Relaxed structures: Fm-3m Au(111) on P63/mmc La(0001)

12 cells of Au(111) on 7 of La(0001), with [1-21] along [5-4-10]; the film is strained by −1.5% and −1.5% in the plane and +2.1% along its normal. The learned potential PET-MAD placed the film on the substrate, for up to three pairs of terminations. DFT then relaxed up to 6 Å on each side of the interface, with the rest of the substrate held and the rest of the film rigid, and the same atoms of each slab alone.

The strained slab of Fm-3m Au(111) alone (Au60), relaxed in r2SCAN+rVV10:
60
Lattice="-1.8751 9.7435 0 -7.5005 -6.4957 0 0 0 23.04" pbc="T T F"
Au -6.835 -3.506 6.692
Au -4.022 -2.964 6.692
Au -5.897 -0.799 6.692
Au -3.085 -0.258 6.692
Au -0.272 0.283 6.692
Au -7.773 1.366 6.692
Au -4.96 1.907 6.693
Au -2.147 2.449 6.692
Au -6.835 4.072 6.692
Au -4.022 4.614 6.692
Au -1.209 5.155 6.692
Au -3.085 7.32 6.692
Au -6.502 -5.133 9.136
Au -5.564 -2.427 9.136
Au -2.752 -1.885 9.136
Au -7.439 -0.261 9.136
Au -4.627 0.28 9.136
Au -1.814 0.821 9.136
Au -6.502 2.446 9.136
Au -3.689 2.987 9.136
Au -0.876 3.528 9.136
Au -5.564 5.152 9.136
Au -2.751 5.693 9.136
Au -1.814 8.4 9.136
Au -5.225 -4.056 11.522
Au -7.1 -1.891 11.522
Au -4.287 -1.35 11.522
Au -1.475 -0.808 11.522
Au -6.163 0.815 11.522
Au -3.35 1.357 11.522
Au -0.537 1.898 11.522
Au -8.038 2.981 11.522
Au -5.225 3.522 11.522
Au -2.412 4.063 11.522
Au -4.287 6.229 11.522
Au -1.475 6.77 11.522
Au -6.782 -3.517 13.949
Au -3.969 -2.975 13.949
Au -5.844 -0.81 13.949
Au -3.032 -0.269 13.949
Au -0.219 0.273 13.949
Au -7.719 1.355 13.949
Au -4.907 1.897 13.949
Au -2.094 2.438 13.949
Au -6.782 4.062 13.949
Au -3.969 4.603 13.949
Au -1.157 5.144 13.949
Au -3.032 7.31 13.949
Au -6.47 -5.142 16.436
Au -5.532 -2.435 16.436
Au -2.72 -1.894 16.436
Au -7.407 -0.27 16.436
Au -4.595 0.271 16.436
Au -1.782 0.812 16.436
Au -6.47 2.436 16.436
Au -3.657 2.978 16.436
Au -0.844 3.519 16.436
Au -5.532 5.143 16.436
Au -2.72 5.684 16.436
Au -1.782 8.391 16.436
